Relaxed point defects in LuNbO4 (C2/c)

Each is one defect in a periodic cell, named by the atoms that it adds and removes. Nearby atoms may have rearranged, and its site needn't be the most stable one. Unless it was free, the lattice is the bulk crystal's, which may come from another functional.

One interstitial Ca atom (CaLu10Nb10O40, charge +2), loosely relaxed in r2SCAN:
61
Lattice="7.1217 5.4164 3.7574 7.1217 -5.4164 3.7574 3.291 5.4164 -7.4856" pbc="T T T"
O 4.151 5.06 -6.371
O 5.72 3.032 -4.947
O 6.177 5.673 -4.834
Lu 7.789 3.95 -4.717
Nb 4.282 4.224 -4.617
O 2.816 3.102 -4.383
O 7.563 2.289 -3.159
O 10.992 7.705 -3.133
O 11.392 5.027 -2.952
Nb 6.089 1.182 -2.858
O 4.502 5.075 -2.873
Lu 9.563 1.373 -2.813
Nb 9.559 6.526 -2.815
O 7.73 5.027 -2.675
O 4.617 2.31 -2.513
O 11.563 2.292 -2.479
O 8.128 7.707 -2.497
O 6.2 0.381 -1.098
O 9.288 3.01 -1.144
O 9.732 5.703 -1.069
Lu 7.851 -1.406 -1.011
Nb 14.844 4.22 -1.011
O 9.449 0.262 -0.896
Lu 4.361 3.874 -0.947
Lu 11.338 3.951 -0.914
Nb 7.871 4.262 -0.877
O 2.514 0.381 -0.801
O 12.949 5.674 -0.792
O 13.406 3.025 -0.688
O 6.205 5.843 -0.706
O 6.401 3.136 -0.63
O 11.097 2.192 0.65
O 4.099 2.301 0.606
O 14.974 5.058 0.742
O 4.575 -0.291 0.832
Nb 9.45 1.227 0.752
Lu 13.352 1.348 0.768
O 8.079 5.131 0.874
Lu 9.726 6.833 0.905
O 7.752 -0.288 0.987
Nb 2.625 1.182 0.961
Lu 6.114 1.414 0.954
O 11.263 5.131 1.024
O 8.113 2.417 1.225
O 12.872 3.194 2.423
O 9.44 -2.275 2.481
O 5.901 3.1 2.479
O 9.627 0.432 2.571
Nb 7.966 -1.156 2.737
Ca 11.48 1.503 2.812
Nb 11.478 4.459 2.807
O 6.099 0.281 2.928
Lu 7.983 4.008 2.868
O 6.552 -2.418 2.981
O 10.085 3.195 3.194
O 14.85 2.415 4.382
O 11.32 -0.351 4.734
Lu 9.597 1.349 4.85
Nb 13.516 1.23 4.872
O 11.857 2.18 4.967
O 13.51 0.26 6.516

One interstitial Ca atom (CaLu10Nb10O40), loosely relaxed in r2SCAN:
61
Lattice="7.1217 5.4164 3.7574 7.1217 -5.4164 3.7574 3.291 5.4164 -7.4856" pbc="T T T"
O 4.169 5.076 -6.385
O 5.669 3.066 -4.907
O 6.144 5.684 -4.791
Lu 7.774 3.946 -4.712
Nb 4.236 4.291 -4.58
O 2.819 3.102 -4.346
O 7.549 2.294 -3.137
O 10.967 7.729 -3.134
O 11.34 5.031 -2.905
Nb 6.078 1.174 -2.846
Lu 9.561 1.388 -2.796
Nb 9.562 6.514 -2.796
O 7.78 5.031 -2.687
O 4.607 2.304 -2.474
O 11.573 2.295 -2.456
O 8.156 7.729 -2.458
O 6.195 0.397 -1.077
O 9.284 3.03 -1.139
Lu 7.856 -1.4 -0.977
Nb 14.888 4.29 -1.01
O 9.714 5.716 -1.028
O 9.532 0.25 -0.882
Lu 4.354 3.863 -0.931
Lu 11.348 3.945 -0.881
Nb 7.865 4.294 -0.861
O 2.518 0.397 -0.787
O 12.981 5.683 -0.801
O 6.267 5.831 -0.784
O 13.456 3.064 -0.686
O 6.405 3.142 -0.598
O 11.183 2.238 0.621
O 4.102 2.302 0.61
Nb 9.504 1.225 0.813
Lu 13.371 1.408 0.793
O 14.957 5.076 0.793
O 4.55 -0.271 0.86
O 11.554 -0.297 0.947
O 8.094 5.123 0.903
Lu 9.687 6.84 0.933
O 7.737 -0.293 0.99
Nb 2.63 1.172 0.983
Lu 6.143 1.424 0.961
O 11.284 5.147 1.032
O 8.131 2.402 1.307
O 12.887 3.196 2.444
O 9.428 -2.274 2.491
O 5.892 3.102 2.481
O 9.568 0.412 2.681
Nb 7.968 -1.122 2.754
Ca 11.477 1.476 2.825
Nb 11.477 4.453 2.825
O 6.117 0.299 2.922
Lu 7.978 4.015 2.869
O 6.549 -2.388 3.029
O 10.067 3.196 3.204
O 14.822 2.403 4.345
O 11.403 -0.298 4.707
Nb 13.449 1.226 4.841
Lu 9.583 1.409 4.859
O 11.77 2.238 5.027
O 13.426 0.249 6.534

One interstitial Ca atom (CaLu10Nb10O40, charge +1, atomic moments summing to 0.9 μB), loosely relaxed in r2SCAN:
61
Lattice="7.1217 5.4164 3.7574 7.1217 -5.4164 3.7574 3.291 5.4164 -7.4856" pbc="T T T"
O 4.157 5.062 -6.393
O 5.693 3.042 -4.935
O 6.161 5.676 -4.831
Lu 7.783 3.939 -4.728
Nb 4.258 4.251 -4.616
O 2.821 3.09 -4.378
O 7.556 2.289 -3.153
O 10.984 7.709 -3.141
Nb 6.082 1.18 -2.856
O 11.373 5.021 -2.937
Lu 9.561 1.366 -2.814
Nb 9.563 6.518 -2.814
O 7.75 5.024 -2.691
O 4.609 2.302 -2.498
O 11.568 2.289 -2.478
O 8.141 7.71 -2.489
O 6.203 0.385 -1.095
O 9.286 3.009 -1.147
O 9.731 5.701 -1.063
Lu 7.857 -1.408 -0.997
Nb 14.869 4.25 -1.011
O 9.502 0.242 -0.898
Lu 4.357 3.873 -0.948
Lu 11.344 3.938 -0.902
Nb 7.868 4.268 -0.882
O 2.514 0.385 -0.804
O 12.965 5.674 -0.796
O 6.226 5.823 -0.758
O 13.434 3.039 -0.697
O 6.403 3.131 -0.625
O 11.15 2.213 0.623
O 4.105 2.299 0.598
O 4.567 -0.28 0.835
Nb 9.478 1.221 0.771
Lu 13.359 1.369 0.767
O 14.969 5.061 0.764
O 11.599 -0.333 0.895
O 8.089 5.119 0.871
Lu 9.702 6.831 0.906
O 7.747 -0.298 0.986
Nb 2.63 1.18 0.957
Lu 6.136 1.416 0.951
O 11.271 5.137 1.023
O 8.122 2.405 1.269
O 12.88 3.197 2.425
O 9.434 -2.285 2.481
O 5.894 3.091 2.476
O 9.607 0.407 2.62
Nb 7.968 -1.15 2.74
Ca 11.478 1.495 2.806
Nb 11.478 4.456 2.808
O 6.105 0.283 2.921
Lu 7.979 4.01 2.854
O 6.549 -2.412 2.995
O 10.077 3.197 3.188
O 14.835 2.403 4.345
O 11.357 -0.334 4.723
Nb 13.478 1.224 4.846
Lu 9.596 1.366 4.85
O 11.803 2.212 4.99
O 13.455 0.241 6.513
